Relaxed structures: I41/amd YSi2(101) on R-3m Bi2GeTe4(0001)

4 cells of YSi2(101) on 7 of Bi2GeTe4(0001), with [11-1] along [10-10]; the film is strained by −0.8% and −4.0% in the plane and +3.2% along its normal. The learned potential PET-MAD placed the film on the substrate, for up to three pairs of terminations. DFT then relaxed up to 6 Å on each side of the interface, with the rest of the substrate held and the rest of the film rigid, and the same atoms of each slab alone.

The interface (28 Bi, 14 Ge, 64 Si, 56 Te and 32 Y atoms), relaxed in r2SCAN+rVV10:
194
Lattice="0 7.5043 0 -15.1641 -3.7521 0 0 0 56" pbc="T T F"
Te -12.995 -2.5 6.841
Te -15.161 1.252 6.841
Te -10.829 1.252 6.841
Te -6.496 1.252 6.841
Te -2.163 1.252 6.841
Te -8.662 5.005 6.841
Te -4.33 5.005 6.841
Bi -15.159 -3.751 8.584
Bi -12.992 0.001 8.584
Bi -8.66 0.002 8.584
Bi -4.327 0.001 8.584
Bi -10.826 3.754 8.584
Bi -6.493 3.754 8.584
Bi -2.161 3.754 8.584
Te -15.162 -1.249 10.692
Te -10.83 -1.249 10.692
Te -6.497 -1.249 10.692
Te -12.996 2.503 10.692
Te -8.663 2.503 10.692
Te -4.331 2.503 10.692
Te -2.164 6.255 10.692
Ge -12.998 -2.501 12.329
Ge -10.832 1.251 12.329
Ge -6.499 1.251 12.329
Ge -2.166 1.251 12.329
Ge -8.665 5.003 12.329
Ge -4.333 5.003 12.329
Ge 0 5.003 12.329
Te -12.998 0 13.976
Te -8.665 0 13.976
Te -4.333 0 13.976
Te 0 0 13.976
Te -10.832 3.752 13.976
Te -6.499 3.752 13.976
Te -2.166 3.752 13.976
Bi -10.832 -1.251 16.069
Bi -6.499 -1.251 16.069
Bi -12.998 2.501 16.069
Bi -8.665 2.501 16.069
Bi -4.333 2.501 16.069
Bi 0 2.501 16.069
Bi -2.166 6.254 16.069
Te -12.998 -2.501 17.814
Te -10.832 1.251 17.814
Te -6.499 1.251 17.814
Te -2.166 1.251 17.814
Te -8.665 5.003 17.814
Te -4.333 5.003 17.814
Te 0 5.003 17.814
Te -12.998 0 20.936
Te -8.665 0 20.936
Te -4.333 0 20.936
Te 0 0 20.936
Te -10.832 3.752 20.936
Te -6.499 3.752 20.936
Te -2.166 3.752 20.936
Bi -10.832 -1.251 22.681
Bi -6.499 -1.251 22.681
Bi -12.998 2.501 22.681
Bi -8.665 2.501 22.681
Bi -4.333 2.501 22.681
Bi 0 2.501 22.681
Bi -2.166 6.254 22.681
Te -12.998 -2.501 24.774
Te -10.832 1.251 24.774
Te -6.499 1.251 24.774
Te -2.166 1.251 24.774
Te -8.665 5.003 24.774
Te -4.333 5.003 24.774
Te 0 5.003 24.774
Ge -12.998 0 26.421
Ge -8.665 0 26.421
Ge -4.333 0 26.421
Ge 0 0 26.421
Ge -10.832 3.752 26.421
Ge -6.499 3.752 26.421
Ge -2.166 3.752 26.421
Te -15.144 -1.246 27.892
Te -10.804 -1.205 28.026
Te -6.544 -1.214 28.023
Te -12.939 2.427 28.108
Te -2.162 6.218 28.072
Te -8.61 2.485 28.232
Te -4.398 2.547 28.16
Bi -13.31 -2.514 30.02
Bi -6.396 1.253 30.093
Bi -4.37 5.007 30.112
Bi -10.868 1.292 30.202
Bi -0.135 5.032 30.234
Bi -8.858 5.065 30.165
Bi -1.018 0.429 30.788
Te -2.345 3.587 31.639
Te -6.615 3.723 31.82
Te -13.016 -0.087 31.901
Te -11.034 3.835 31.877
Te -8.647 -0.015 32.202
Te -4.332 0.29 32.99
Te -0.266 1.194 33.492
Si -8.957 3.336 34.229
Si -5.154 4.239 34.231
Si -1.361 5.148 34.197
Si -12.736 2.361 34.287
Y -6.505 1.665 34.655
Y -2.767 2.518 34.691
Y -10.292 0.778 34.775
Y -14.135 -0.198 34.852
Y -3.687 6.227 35.662
Y -15.013 3.285 35.899
Y -11.21 4.254 35.899
Y -7.431 5.219 35.855
Si -8.759 2.691 36.436
Si -5 3.614 36.431
Si -1.301 4.512 36.401
Si -12.566 1.721 36.478
Si -11.974 -0.459 36.977
Si -8.173 0.519 36.958
Si -4.406 1.467 37.028
Si -0.637 2.401 37.099
Si -9.775 -1.098 37.34
Si -5.989 -0.179 37.324
Si -2.229 0.736 37.33
Si -13.604 -2.055 37.368
Si -12.979 3.322 38.125
Si -9.203 4.261 38.107
Si -5.403 5.199 38.101
Si -1.645 6.111 38.103
Y -10.493 1.56 38.734
Y -6.721 2.525 38.748
Y -14.295 0.634 38.762
Y -2.939 3.458 38.777
Y -11.523 -2.075 39.64
Y -7.734 -1.145 39.637
Y -3.952 -0.212 39.661
Y -0.159 0.716 39.678
Si -12.818 2.708 40.339
Si -9.027 3.646 40.339
Si -5.236 4.584 40.339
Si -1.445 5.522 40.339
Si -12.232 0.535 40.985
Si -8.441 1.473 40.985
Si -4.65 2.411 40.985
Si -0.859 3.349 40.985
Si -13.835 -1.078 41.372
Si -10.044 -0.14 41.372
Si -6.253 0.798 41.372
Si -2.462 1.736 41.372
Si -13.25 -3.252 42.013
Si -9.459 -2.314 42.013
Si -5.668 -1.376 42.013
Si -1.877 -0.438 42.013
Y -14.555 1.607 42.661
Y -10.764 2.545 42.661
Y -6.973 3.483 42.661
Y -3.182 4.421 42.661
Y -11.77 -1.191 43.633
Y -7.979 -0.253 43.633
Y -4.188 0.685 43.633
Y -0.397 1.623 43.633
Si -13.089 3.704 44.279
Si -9.298 4.643 44.279
Si -5.507 5.581 44.279
Si -1.716 6.519 44.279
Si -12.5 1.547 44.93
Si -8.709 2.485 44.93
Si -4.918 3.423 44.93
Si -1.127 4.362 44.93
Si -14.099 -0.084 45.263
Si -10.307 0.854 45.263
Si -6.516 1.792 45.263
Si -2.725 2.73 45.263
Si -13.504 -2.226 45.965
Si -9.713 -1.288 45.965
Si -5.922 -0.35 45.965
Si -2.131 0.588 45.965
Y -14.846 2.707 46.525
Y -11.055 3.646 46.525
Y -7.264 4.584 46.525
Y -3.473 5.522 46.525
Y -12.064 -0.073 47.556
Y -8.273 0.865 47.556
Y -4.482 1.803 47.556
Y -0.691 2.741 47.556
Si -13.41 -2.623 48.264
Si -9.619 -1.685 48.264
Si -5.828 -0.747 48.264
Si -2.037 0.192 48.264
Si -12.806 2.69 48.804
Si -9.015 3.628 48.804
Si -5.224 4.566 48.804
Si -1.433 5.504 48.804
Si -14.41 1.056 49.166
Si -10.619 1.994 49.166
Si -6.828 2.932 49.166
Si -3.037 3.87 49.166

The strained slab of I41/amd YSi2(101) alone (64 Si and 32 Y atoms), relaxed in r2SCAN+rVV10:
96
Lattice="0 7.5043 0 -15.1641 -3.7521 0 0 0 28" pbc="T T F"
Si -12.733 2.375 6.534
Si -8.942 3.313 6.534
Si -5.151 4.251 6.534
Si -1.36 5.189 6.535
Y -14.12 -0.113 7.245
Y -10.329 0.826 7.245
Y -6.538 1.764 7.245
Y -2.747 2.702 7.245
Y -15.025 3.367 8.212
Y -11.235 4.305 8.212
Y -7.443 5.243 8.212
Y -3.652 6.181 8.212
Si -12.598 1.785 8.77
Si -8.807 2.723 8.77
Si -5.016 3.661 8.77
Si -1.225 4.599 8.77
Si -11.991 -0.399 9.308
Si -8.2 0.539 9.308
Si -4.409 1.477 9.308
Si -0.618 2.415 9.308
Si -13.601 -1.997 9.689
Si -9.81 -1.059 9.689
Si -6.019 -0.121 9.689
Si -2.228 0.817 9.689
Si -13.009 3.358 10.419
Si -9.218 4.296 10.419
Si -5.427 5.234 10.419
Si -1.636 6.172 10.419
Y -14.316 0.671 11.04
Y -10.525 1.609 11.04
Y -6.734 2.547 11.04
Y -2.943 3.485 11.04
Y -11.555 -2.045 11.951
Y -7.764 -1.107 11.951
Y -3.973 -0.169 11.951
Y -0.182 0.769 11.951
Si -12.835 2.754 12.643
Si -9.044 3.692 12.643
Si -5.253 4.63 12.643
Si -1.462 5.568 12.643
Si -12.249 0.581 13.29
Si -8.458 1.519 13.29
Si -4.667 2.457 13.29
Si -0.876 3.395 13.29
Si -13.852 -1.032 13.677
Si -10.061 -0.094 13.677
Si -6.27 0.844 13.677
Si -2.479 1.782 13.677
Si -13.267 -3.207 14.318
Si -9.476 -2.269 14.318
Si -5.685 -1.331 14.318
Si -1.894 -0.393 14.318
Y -14.572 1.653 14.966
Y -10.781 2.591 14.966
Y -6.99 3.529 14.966
Y -3.199 4.467 14.966
Y -11.787 -1.145 15.937
Y -7.996 -0.207 15.937
Y -4.205 0.731 15.937
Y -0.414 1.669 15.937
Si -13.106 3.75 16.584
Si -9.315 4.688 16.584
Si -5.524 5.626 16.584
Si -1.733 6.564 16.584
Si -12.517 1.593 17.235
Si -8.726 2.531 17.235
Si -4.935 3.469 17.235
Si -1.144 4.407 17.235
Si -14.116 -0.039 17.568
Si -10.325 0.9 17.568
Si -6.534 1.838 17.568
Si -2.743 2.776 17.568
Si -13.521 -2.181 18.27
Si -9.73 -1.243 18.27
Si -5.939 -0.305 18.27
Si -2.148 0.633 18.27
Y -14.863 2.753 18.829
Y -11.072 3.691 18.829
Y -7.281 4.629 18.829
Y -3.49 5.567 18.829
Y -12.081 -0.027 19.86
Y -8.29 0.911 19.86
Y -4.499 1.849 19.86
Y -0.708 2.787 19.86
Si -13.427 -2.577 20.569
Si -9.636 -1.639 20.569
Si -5.845 -0.701 20.569
Si -2.054 0.237 20.569
Si -12.823 2.735 21.109
Si -9.032 3.673 21.109
Si -5.241 4.611 21.109
Si -1.45 5.55 21.109
Si -14.427 1.102 21.471
Si -10.636 2.04 21.471
Si -6.845 2.978 21.471
Si -3.054 3.916 21.471

The interface (28 Bi, 14 Ge, 64 Si, 56 Te and 32 Y atoms), relaxed in r2SCAN+rVV10:
194
Lattice="0 7.5043 0 -15.1641 -3.7521 0 0 0 56" pbc="T T F"
Te -12.995 -2.5 7.085
Te -15.161 1.252 7.085
Te -10.829 1.252 7.085
Te -6.496 1.252 7.085
Te -2.163 1.252 7.085
Te -8.662 5.005 7.085
Te -4.33 5.005 7.085
Bi -15.159 -3.751 8.828
Bi -12.992 0.001 8.828
Bi -8.66 0.002 8.828
Bi -4.327 0.001 8.828
Bi -10.826 3.754 8.828
Bi -6.493 3.754 8.828
Bi -2.161 3.754 8.828
Te -15.162 -1.249 10.935
Te -10.83 -1.249 10.935
Te -6.497 -1.249 10.935
Te -12.996 2.503 10.935
Te -8.663 2.503 10.935
Te -4.331 2.503 10.935
Te -2.164 6.255 10.935
Ge -12.998 -2.501 12.572
Ge -10.832 1.251 12.572
Ge -6.499 1.251 12.572
Ge -2.166 1.251 12.572
Ge -8.665 5.003 12.572
Ge -4.333 5.003 12.572
Ge 0 5.003 12.572
Te -12.998 0 14.22
Te -8.665 0 14.22
Te -4.333 0 14.22
Te 0 0 14.22
Te -10.832 3.752 14.22
Te -6.499 3.752 14.22
Te -2.166 3.752 14.22
Bi -10.832 -1.251 16.312
Bi -6.499 -1.251 16.312
Bi -12.998 2.501 16.312
Bi -8.665 2.501 16.312
Bi -4.333 2.501 16.312
Bi 0 2.501 16.312
Bi -2.166 6.254 16.312
Te -12.998 -2.501 18.058
Te -10.832 1.251 18.058
Te -6.499 1.251 18.058
Te -2.166 1.251 18.058
Te -8.665 5.003 18.058
Te -4.333 5.003 18.058
Te 0 5.003 18.058
Te -12.998 0 21.179
Te -8.665 0 21.179
Te -4.333 0 21.179
Te 0 0 21.179
Te -10.832 3.752 21.179
Te -6.499 3.752 21.179
Te -2.166 3.752 21.179
Bi -10.832 -1.251 22.925
Bi -6.499 -1.251 22.925
Bi -12.998 2.501 22.925
Bi -8.665 2.501 22.925
Bi -4.333 2.501 22.925
Bi 0 2.501 22.925
Bi -2.166 6.254 22.925
Te -12.998 -2.501 25.018
Te -10.832 1.251 25.018
Te -6.499 1.251 25.018
Te -2.166 1.251 25.018
Te -8.665 5.003 25.018
Te -4.333 5.003 25.018
Te 0 5.003 25.018
Ge -12.998 0 26.665
Ge -8.665 0 26.665
Ge -4.333 0 26.665
Ge 0 0 26.665
Ge -10.832 3.752 26.665
Ge -6.499 3.752 26.665
Ge -2.166 3.752 26.665
Te -4.287 2.533 28.3
Te -2.211 6.28 28.312
Te -15.102 -1.254 28.363
Te -10.817 -1.274 28.362
Te -6.548 -1.259 28.356
Te -12.982 2.529 28.361
Te -8.666 2.509 28.366
Bi -4.331 5.132 30.247
Bi -15.127 1.38 30.254
Bi -8.69 4.977 30.298
Bi -2.139 1.243 30.39
Bi -10.785 1.297 30.405
Bi -6.41 1.281 30.393
Bi -12.993 -2.595 30.476
Te -8.581 0.027 32.109
Te -2.287 3.781 32.12
Te -13.218 0.011 32.18
Te -4.281 0.021 32.175
Te -0.009 7.497 32.196
Te -6.5 3.697 32.253
Te -10.791 3.553 32.407
Y -8.121 2.165 34.584
Y -4.295 3.054 34.567
Y -0.44 3.966 34.633
Y -11.84 1.249 34.679
Si -5.716 0.539 35.043
Si -13.196 -1.373 35.134
Si -9.506 -0.398 35.129
Si -1.853 1.439 35.05
Si -8.822 4.925 35.597
Si -5.041 5.847 35.567
Si -1.246 6.753 35.617
Si -12.595 3.961 35.683
Si -14.221 2.355 36.182
Si -6.642 4.264 36.203
Si -2.865 5.163 36.17
Si -10.408 3.331 36.255
Si -6.078 2.075 36.798
Si -2.262 2.985 36.795
Si -13.617 0.183 36.85
Si -9.844 1.144 36.864
Y -3.606 0.396 37.443
Y -14.96 -2.433 37.489
Y -11.166 -1.48 37.524
Y -7.392 -0.53 37.472
Y -12.182 2.293 38.505
Y -8.383 3.238 38.5
Y -4.6 4.172 38.464
Y -0.812 5.1 38.467
Si -13.507 -0.337 39.124
Si -9.7 0.606 39.127
Si -5.921 1.555 39.085
Si -2.142 2.485 39.088
Si -12.906 -2.497 39.74
Si -9.111 -1.559 39.735
Si -5.326 -0.611 39.712
Si -1.537 0.323 39.713
Si -14.519 3.408 40.142
Si -10.728 4.346 40.142
Si -6.937 5.284 40.142
Si -3.146 6.222 40.142
Si -13.934 1.233 40.782
Si -10.143 2.171 40.782
Si -6.352 3.109 40.782
Si -2.561 4.047 40.782
Y -11.448 -0.474 41.43
Y -7.657 0.464 41.43
Y -3.866 1.402 41.43
Y -0.075 2.34 41.43
Y -12.454 3.294 42.402
Y -8.663 4.232 42.402
Y -4.872 5.17 42.402
Y -1.081 6.108 42.402
Si -13.761 0.651 43.044
Si -9.97 1.589 43.044
Si -6.179 2.527 43.044
Si -2.388 3.465 43.044
Si -13.175 -1.522 43.691
Si -9.384 -0.584 43.691
Si -5.593 0.354 43.691
Si -1.802 1.292 43.691
Si -14.778 -3.135 44.078
Si -10.987 -2.197 44.078
Si -7.196 -1.259 44.078
Si -3.405 -0.321 44.078
Si -14.187 2.222 44.688
Si -10.396 3.16 44.688
Si -6.605 4.098 44.688
Si -2.814 5.036 44.688
Y -11.703 0.487 45.324
Y -7.912 1.425 45.324
Y -4.121 2.363 45.324
Y -0.33 3.301 45.324
Y -12.727 4.329 46.348
Y -8.936 5.267 46.348
Y -5.145 6.205 46.348
Y -1.354 7.143 46.348
Si -14.036 1.67 46.916
Si -10.245 2.608 46.916
Si -6.454 3.546 46.916
Si -2.663 4.484 46.916
Si -13.441 -0.532 47.592
Si -9.65 0.406 47.592
Si -5.859 1.344 47.592
Si -2.068 2.282 47.592
Si -15.053 -2.116 48.228
Si -11.262 -1.178 48.228
Si -7.471 -0.24 48.228
Si -3.68 0.698 48.228
Si -14.418 3.181 48.708
Si -10.626 4.119 48.708
Si -6.835 5.058 48.708
Si -3.044 5.995 48.708
Y -12.007 1.638 48.942
Y -8.216 2.576 48.942
Y -4.425 3.514 48.942
Y -0.634 4.452 48.942

The strained slab of I41/amd YSi2(101) alone (64 Si and 32 Y atoms), relaxed in r2SCAN+rVV10:
96
Lattice="0 7.5043 0 -15.1641 -3.7521 0 0 0 28" pbc="T T F"
Y -11.863 1.22 6.947
Y -8.072 2.159 6.948
Y -4.282 3.098 6.947
Y -0.49 4.035 6.948
Si -13.241 -1.276 7.147
Si -9.449 -0.338 7.146
Si -5.657 0.601 7.146
Si -1.867 1.54 7.146
Si -12.614 4.052 7.753
Si -8.823 4.991 7.755
Si -5.032 5.93 7.755
Si -1.241 6.868 7.751
Si -14.218 2.434 8.255
Si -10.428 3.371 8.255
Si -6.637 4.31 8.254
Si -2.845 5.249 8.254
Si -13.63 0.225 8.968
Si -9.839 1.162 8.968
Si -6.048 2.101 8.968
Si -2.257 3.04 8.968
Y -14.94 -2.397 9.585
Y -11.15 -1.459 9.585
Y -7.358 -0.521 9.586
Y -3.567 0.417 9.586
Y -12.159 2.318 10.56
Y -8.368 3.256 10.561
Y -4.578 4.195 10.56
Y -0.787 5.134 10.56
Si -13.465 -0.32 11.209
Si -9.674 0.618 11.209
Si -5.883 1.557 11.209
Si -2.092 2.495 11.209
Si -12.882 -2.481 11.84
Si -9.091 -1.543 11.84
Si -5.3 -0.605 11.84
Si -1.509 0.333 11.84
Si -14.492 3.43 12.223
Si -10.701 4.368 12.223
Si -6.91 5.306 12.223
Si -3.119 6.244 12.223
Si -13.907 1.256 12.864
Si -10.116 2.194 12.864
Si -6.325 3.132 12.864
Si -2.534 4.07 12.864
Y -11.421 -0.451 13.512
Y -7.63 0.487 13.512
Y -3.839 1.425 13.512
Y -0.048 2.363 13.512
Y -12.427 3.317 14.484
Y -8.636 4.255 14.484
Y -4.845 5.193 14.484
Y -1.054 6.131 14.484
Si -13.734 0.673 15.126
Si -9.943 1.611 15.126
Si -6.152 2.549 15.126
Si -2.361 3.487 15.126
Si -13.148 -1.5 15.773
Si -9.357 -0.562 15.773
Si -5.566 0.376 15.773
Si -1.775 1.314 15.773
Si -14.752 -3.112 16.16
Si -10.96 -2.174 16.16
Si -7.17 -1.236 16.16
Si -3.378 -0.298 16.16
Si -14.16 2.244 16.77
Si -10.369 3.182 16.77
Si -6.578 4.12 16.77
Si -2.787 5.059 16.77
Y -11.676 0.509 17.406
Y -7.885 1.447 17.406
Y -4.094 2.385 17.406
Y -0.303 3.323 17.406
Y -12.7 4.351 18.43
Y -8.909 5.289 18.43
Y -5.118 6.227 18.43
Y -1.327 7.165 18.43
Si -14.009 1.692 18.998
Si -10.218 2.63 18.998
Si -6.427 3.568 18.998
Si -2.636 4.506 18.998
Si -13.414 -0.51 19.674
Si -9.623 0.428 19.674
Si -5.832 1.366 19.674
Si -2.041 2.305 19.674
Si -15.026 -2.093 20.31
Si -11.235 -1.155 20.31
Si -7.444 -0.217 20.31
Si -3.653 0.721 20.31
Si -14.391 3.204 20.79
Si -10.6 4.142 20.79
Si -6.809 5.08 20.79
Si -3.018 6.018 20.79
Y -11.98 1.661 21.024
Y -8.189 2.599 21.024
Y -4.398 3.537 21.024
Y -0.607 4.475 21.024

The interface (28 Bi, 14 Ge, 64 Si, 56 Te and 32 Y atoms), relaxed in r2SCAN+rVV10:
194
Lattice="0 7.5043 0 -15.1641 -3.7521 0 0 0 56" pbc="T T F"
Te -12.995 -2.5 6.728
Te -15.161 1.252 6.728
Te -10.829 1.252 6.728
Te -6.496 1.252 6.728
Te -2.163 1.252 6.728
Te -8.662 5.005 6.728
Te -4.33 5.005 6.728
Bi -15.159 -3.751 8.471
Bi -12.992 0.001 8.471
Bi -8.66 0.002 8.471
Bi -4.327 0.001 8.471
Bi -10.826 3.754 8.471
Bi -6.493 3.754 8.471
Bi -2.161 3.754 8.471
Te -15.162 -1.249 10.579
Te -10.83 -1.249 10.579
Te -6.497 -1.249 10.579
Te -12.996 2.503 10.579
Te -8.663 2.503 10.579
Te -4.331 2.503 10.579
Te -2.164 6.255 10.579
Ge -12.998 -2.501 12.216
Ge -10.832 1.251 12.216
Ge -6.499 1.251 12.216
Ge -2.166 1.251 12.216
Ge -8.665 5.003 12.216
Ge -4.333 5.003 12.216
Ge 0 5.003 12.216
Te -12.998 0 13.863
Te -8.665 0 13.863
Te -4.333 0 13.863
Te 0 0 13.863
Te -10.832 3.752 13.863
Te -6.499 3.752 13.863
Te -2.166 3.752 13.863
Bi -10.832 -1.251 15.956
Bi -6.499 -1.251 15.956
Bi -12.998 2.501 15.956
Bi -8.665 2.501 15.956
Bi -4.333 2.501 15.956
Bi 0 2.501 15.956
Bi -2.166 6.254 15.956
Te -12.998 -2.501 17.701
Te -10.832 1.251 17.701
Te -6.499 1.251 17.701
Te -2.166 1.251 17.701
Te -8.665 5.003 17.701
Te -4.333 5.003 17.701
Te 0 5.003 17.701
Te -12.998 0 20.823
Te -8.665 0 20.823
Te -4.333 0 20.823
Te 0 0 20.823
Te -10.832 3.752 20.823
Te -6.499 3.752 20.823
Te -2.166 3.752 20.823
Bi -10.832 -1.251 22.568
Bi -6.499 -1.251 22.568
Bi -12.998 2.501 22.568
Bi -8.665 2.501 22.568
Bi -4.333 2.501 22.568
Bi 0 2.501 22.568
Bi -2.166 6.254 22.568
Te -12.998 -2.501 24.661
Te -10.832 1.251 24.661
Te -6.499 1.251 24.661
Te -2.166 1.251 24.661
Te -8.665 5.003 24.661
Te -4.333 5.003 24.661
Te 0 5.003 24.661
Ge -12.998 0 26.308
Ge -8.665 0 26.308
Ge -4.333 0 26.308
Ge 0 0 26.308
Ge -10.832 3.752 26.308
Ge -6.499 3.752 26.308
Ge -2.166 3.752 26.308
Te -4.322 2.498 27.935
Te -0.001 2.498 27.94
Te -2.191 6.269 27.948
Te -6.514 -1.251 27.958
Te -10.839 -1.246 27.964
Te -13.02 2.524 27.963
Te -8.665 2.513 27.965
Bi -10.889 1.304 30.009
Bi -6.474 1.276 30.013
Bi -4.324 4.97 30.045
Bi -0.048 5.022 30.03
Bi -13.004 -2.498 30.067
Bi -2.148 1.262 30.061
Bi -8.656 4.957 30.057
Te -8.657 0.047 31.728
Te -4.318 -0.003 31.782
Te -13.022 0.055 31.792
Te -10.848 3.763 31.837
Te -6.498 3.752 31.847
Te -2.182 3.766 31.848
Te -0.004 7.48 31.801
Si -11.905 -0.531 34.538
Si -8.134 0.404 34.529
Si -4.326 1.378 34.498
Si -0.52 2.325 34.514
Si -13.5 -2.184 34.903
Si -5.945 -0.288 34.944
Si -2.12 0.671 34.895
Si -9.734 -1.26 34.965
Si -12.898 3.133 35.384
Si -9.116 4.059 35.395
Si -5.344 5.018 35.376
Si -1.539 5.974 35.369
Y -10.487 1.545 36.145
Y -6.692 2.498 36.127
Y -2.897 3.456 36.133
Y -14.275 0.624 36.152
Y -11.45 -2.235 37.21
Y -7.659 -1.292 37.212
Y -3.883 -0.324 37.165
Y -0.087 0.604 37.173
Si -12.822 2.723 37.713
Si -9.011 3.657 37.724
Si -5.221 4.613 37.704
Si -1.453 5.555 37.697
Si -12.213 0.568 38.392
Si -8.416 1.499 38.381
Si -4.627 2.461 38.376
Si -0.842 3.405 38.389
Si -2.452 1.776 38.746
Si -13.832 -1.051 38.753
Si -10.035 -0.112 38.771
Si -6.235 0.835 38.763
Si -13.208 -3.212 39.418
Si -9.415 -2.274 39.419
Si -5.617 -1.331 39.409
Si -1.833 -0.39 39.409
Y -14.535 1.68 40.068
Y -10.744 2.618 40.068
Y -6.953 3.556 40.068
Y -3.162 4.494 40.068
Y -11.751 -1.118 41.039
Y -7.96 -0.18 41.039
Y -4.168 0.758 41.039
Y -0.377 1.696 41.039
Si -13.057 3.743 41.682
Si -9.266 4.681 41.682
Si -5.475 5.619 41.682
Si -1.684 6.557 41.682
Si -12.471 1.57 42.328
Si -8.68 2.508 42.328
Si -4.889 3.446 42.328
Si -1.098 4.384 42.328
Si -14.075 -0.043 42.715
Si -10.284 0.895 42.715
Si -6.493 1.833 42.715
Si -2.701 2.771 42.715
Si -13.489 -2.218 43.356
Si -9.698 -1.28 43.356
Si -5.907 -0.342 43.356
Si -2.116 0.596 43.356
Y -14.795 2.642 44.004
Y -11.004 3.58 44.004
Y -7.213 4.518 44.004
Y -3.422 5.456 44.004
Y -12.018 -0.115 44.944
Y -8.227 0.823 44.944
Y -4.436 1.761 44.944
Y -0.645 2.699 44.944
Si -13.328 -2.767 45.597
Si -9.537 -1.829 45.597
Si -5.745 -0.891 45.597
Si -1.954 0.047 45.597
Si -12.737 2.598 46.28
Si -8.946 3.536 46.28
Si -5.155 4.474 46.28
Si -1.364 5.412 46.28
Si -14.338 0.976 46.597
Si -10.547 1.914 46.597
Si -6.756 2.852 46.597
Si -2.965 3.79 46.597
Si -13.745 -1.189 47.238
Si -9.954 -0.251 47.238
Si -6.163 0.687 47.238
Si -2.372 1.625 47.238
Y -15.088 3.748 47.867
Y -11.297 4.686 47.867
Y -7.506 5.624 47.867
Y -3.715 6.562 47.867
Y -12.242 0.775 48.733
Y -8.451 1.713 48.733
Y -4.66 2.651 48.733
Y -0.869 3.589 48.733
Si -13.609 -1.722 49.477
Si -9.818 -0.784 49.477
Si -6.027 0.154 49.477
Si -2.236 1.092 49.477

The strained slab of I41/amd YSi2(101) alone (64 Si and 32 Y atoms), relaxed in r2SCAN+rVV10:
96
Lattice="0 7.5043 0 -15.1641 -3.7521 0 0 0 28" pbc="T T F"
Si -11.986 -0.577 6.524
Si -8.195 0.361 6.524
Si -4.404 1.299 6.524
Si -0.613 2.237 6.524
Si -13.579 -2.231 6.838
Si -9.788 -1.294 6.838
Si -5.997 -0.355 6.838
Si -2.206 0.583 6.838
Si -13.002 3.097 7.415
Si -9.21 4.035 7.415
Si -5.419 4.973 7.415
Si -1.628 5.911 7.415
Y -14.358 0.57 8.146
Y -10.567 1.508 8.146
Y -6.776 2.446 8.146
Y -2.985 3.384 8.146
Y -11.544 -2.262 9.169
Y -7.753 -1.324 9.169
Y -3.962 -0.386 9.169
Y -0.171 0.552 9.169
Si -12.895 2.687 9.723
Si -9.104 3.625 9.723
Si -5.313 4.563 9.723
Si -1.522 5.501 9.723
Si -12.297 0.536 10.394
Si -8.506 1.474 10.394
Si -4.715 2.412 10.394
Si -0.924 3.35 10.394
Si -13.911 -1.09 10.738
Si -10.12 -0.152 10.738
Si -6.329 0.786 10.738
Si -2.538 1.724 10.738
Si -13.285 -3.244 11.413
Si -9.494 -2.306 11.413
Si -5.703 -1.368 11.413
Si -1.912 -0.43 11.413
Y -14.621 1.643 12.064
Y -10.83 2.581 12.064
Y -7.039 3.519 12.064
Y -3.248 4.458 12.064
Y -11.836 -1.155 13.035
Y -8.045 -0.217 13.035
Y -4.254 0.721 13.035
Y -0.463 1.659 13.035
Si -13.142 3.706 13.678
Si -9.351 4.644 13.678
Si -5.56 5.582 13.678
Si -1.769 6.52 13.678
Si -12.556 1.533 14.324
Si -8.765 2.471 14.324
Si -4.974 3.409 14.324
Si -1.183 4.347 14.324
Si -14.16 -0.08 14.711
Si -10.369 0.858 14.711
Si -6.578 1.796 14.711
Si -2.787 2.735 14.711
Si -13.574 -2.254 15.352
Si -9.783 -1.316 15.352
Si -5.992 -0.378 15.352
Si -2.201 0.56 15.352
Y -14.88 2.605 16
Y -11.089 3.543 16
Y -7.298 4.481 16
Y -3.507 5.419 16
Y -12.103 -0.151 16.94
Y -8.312 0.787 16.94
Y -4.521 1.725 16.94
Y -0.73 2.663 16.94
Si -13.413 -2.804 17.593
Si -9.622 -1.866 17.593
Si -5.831 -0.928 17.593
Si -2.04 0.01 17.593
Si -12.822 2.561 18.275
Si -9.031 3.499 18.275
Si -5.24 4.437 18.275
Si -1.449 5.375 18.275
Si -14.423 0.94 18.592
Si -10.632 1.878 18.592
Si -6.841 2.816 18.592
Si -3.05 3.754 18.592
Si -13.83 -1.226 19.234
Si -10.039 -0.288 19.234
Si -6.248 0.65 19.234
Si -2.457 1.588 19.234
Y -11.382 4.65 19.863
Y -7.591 5.588 19.863
Y -3.8 6.526 19.863
Y -0.009 7.464 19.863
Y -12.327 0.739 20.729
Y -8.536 1.677 20.729
Y -4.745 2.615 20.729
Y -0.954 3.553 20.729
Si -13.695 -1.759 21.473
Si -9.904 -0.821 21.473
Si -6.113 0.117 21.473
Si -2.322 1.055 21.473
